Relaxed point defects in Ba3CoNb2O9 (P-3m1)

Each is one defect in a periodic cell, named by the atoms that it adds and removes. Nearby atoms may have rearranged, and its site needn't be the most stable one. Unless it was free, the lattice is the bulk crystal's, which may come from another functional.

One O vacancy (Ba24Co8Nb16O71, net moment 2 μB), relaxed in r2SCAN+U:
119
Lattice="0 10.0173 7.1141 0 20.0347 0 -11.567 -10.0173 -14.2282" pbc="T T T"
O -10.173 -4.161 -11.913
O -10.079 0.86 -11.932
O -10.17 5.866 -11.935
O -10.06 10.911 -11.921
Ba -8.679 1.662 -9.509
Ba -8.648 11.667 -9.512
O -10.199 14.018 -9.493
O -8.703 -3.313 -9.417
O -10.079 -0.876 -9.433
O -10.172 4.144 -9.44
O -8.683 6.73 -9.435
O -10.06 9.176 -9.387
Nb -8.677 -1.68 -8.379
Nb -8.68 8.348 -8.384
O -10.139 12.457 -7.187
O -7.244 -2.512 -7.122
O -8.685 -0.017 -7.125
O -10.116 2.503 -7.135
O -7.211 2.497 -7.143
Ba -8.672 5.003 -7.127
O -10.118 7.493 -7.108
O -7.21 7.49 -7.118
O -8.65 9.992 -7.096
O -7.241 12.509 -7.127
Ba -8.636 15.032 -7.104
O -5.791 15.015 -7.121
O -10.137 17.51 -7.125
Nb -8.681 1.665 -5.853
Nb -5.792 6.678 -5.859
Nb -8.671 11.669 -5.866
Nb -5.775 16.695 -5.859
O -5.788 -1.727 -4.813
O -7.265 0.854 -4.823
O -4.282 0.868 -4.8
O -8.645 3.296 -4.835
O -7.178 5.873 -4.801
O -4.38 5.866 -4.817
O -5.779 8.291 -4.813
O -7.285 10.885 -4.8
O -4.302 10.871 -4.823
O -8.702 13.3 -4.842
O -7.187 15.884 -4.817
O -4.389 15.891 -4.801
Ba -5.783 3.332 -4.739
Ba -8.676 8.335 -4.733
Ba -5.784 13.349 -4.739
Ba -8.672 18.377 -4.718
Co -5.782 -0.008 -3.565
Co -8.672 4.985 -3.57
Co -5.785 10.009 -3.565
Co -8.681 15.025 -3.572
Ba -2.888 1.662 -2.395
Ba -5.78 6.669 -2.395
Ba -2.919 11.667 -2.398
Ba -5.787 16.686 -2.395
O -7.191 4.138 -2.315
O -4.39 4.14 -2.332
O -2.885 6.73 -2.321
O -7.287 9.133 -2.327
O -4.303 9.144 -2.314
O -5.779 11.734 -2.326
O -7.177 14.157 -2.332
O -4.376 14.155 -2.315
O -2.864 16.722 -2.303
O -7.265 19.161 -2.314
O -4.28 19.15 -2.327
O -5.788 21.752 -2.326
Nb -5.775 3.329 -1.272
Nb -2.887 8.348 -1.27
Nb -5.792 13.346 -1.272
Nb -2.89 18.355 -1.265
O -1.428 12.457 -0.073
O -1.451 2.503 -0.021
Ba -2.895 5.003 -0.013
O -4.357 7.49 -0.004
O -1.449 7.493 0.006
Ba -5.789 10.009 -0.009
O -2.917 9.992 0.019
O -4.326 12.509 -0.013
O -5.776 15.015 -0.007
Ba -2.931 15.032 0.011
O -4.323 17.522 -0.008
O -1.43 17.51 -0.011
Ba -5.778 20.027 -0.009
O -2.882 20.018 -0.011
Ba 0 20.048 0.019
O -4.356 22.532 -0.029
Nb -2.896 11.669 1.248
Nb 0 6.668 1.254
Nb 0 16.754 1.289
Nb -2.886 21.7 1.261
O -1.394 5.856 2.315
O 0 8.279 2.31
O -1.488 10.877 2.297
O -2.865 13.3 2.272
O -1.397 15.883 2.293
O 0 18.312 2.31
O -1.507 20.928 2.307
O -2.922 23.33 2.279
Ba 0 3.339 2.362
Ba -2.891 8.335 2.381
Ba 0 13.352 2.413
Ba -2.895 18.377 2.396
Co 0 10.016 3.549
Co -2.886 15.025 3.542
Co -2.895 25.02 3.544
Co 0 20.058 3.567
Ba 0 6.723 4.698
Ba 0 16.711 4.729
O -1.368 24.035 4.736
O -1.488 9.142 4.795
O 0 11.739 4.794
O -1.395 14.162 4.788
O -1.507 19.194 4.841
Nb 0 13.353 5.845
Nb 0 23.472 5.935
O 0 15.017 7.108
Ba 0 20.017 7.106
O 0 24.991 7.11
